Relaxed crystal structures

Ca2CrReO6 (P21/c), relaxed in r2SCAN:
{"group": "P2_1/c", "cell": {"a": 5.358, "b": 5.499, "c": 9.295, "beta": 125.22}, "sites": [["Ca", "4e", 0.2389, 0.0473, 0.7502], ["Cr", "2a", 0, 0, 0], ["Re", "2d", 0.5, 0, 0.5], ["O", "4e", 0.1671, 0.2049, 0.4597], ["O", "4e", 0.249, 0.7057, 0.456], ["O", "4e", 0.3311, 0.0208, 0.2522]]}

Ca2CrOsO6 (P21/c), relaxed in r2SCAN:
{"group": "P2_1/c", "cell": {"a": 5.346, "b": 5.461, "c": 9.3, "beta": 124.99}, "sites": [["Ca", "4e", 0.2382, 0.0493, 0.7492], ["Cr", "2a", 0, 0, 0], ["Os", "2d", 0.5, 0, 0.5], ["O", "4e", 0.1619, 0.206, 0.4573], ["O", "4e", 0.2526, 0.7073, 0.4564], ["O", "4e", 0.3335, 0.0208, 0.2501]]}

Sr2CrRuO6 (Cmc21), relaxed in PBE+U:
{"group": "Cmc2_1", "cell": {"a": 5.583, "b": 9.747, "c": 9.392}, "sites": [["Sr", "4a", 0, 0.0197, 0], ["Sr", "4a", 0, 0.3252, 0.2411], ["Cr", "4a", 0, 0.3126, 0.606], ["Ru", "4a", 0, 0.3562, 0.8783], ["O", "4a", 0, 0.1819, 0.7733], ["O", "4a", 0, 0.4594, 0.4639], ["O", "8b", 0.2339, 0.4098, 0.7285], ["O", "8b", 0.2506, 0.2064, 0.5093]]}

Ba2CrRuO6 (P-3m1), relaxed in r2SCAN:
{"group": "P-3m1", "cell": {"a": 5.759, "c": 4.932}, "sites": [["Ba", "2d", "1/3", "2/3", 0.7557], ["Cr", "1a", 0, 0, 0], ["Ru", "1b", 0, 0, 0.5], ["O", "6i", 0.153, 0.847, 0.2477]]}
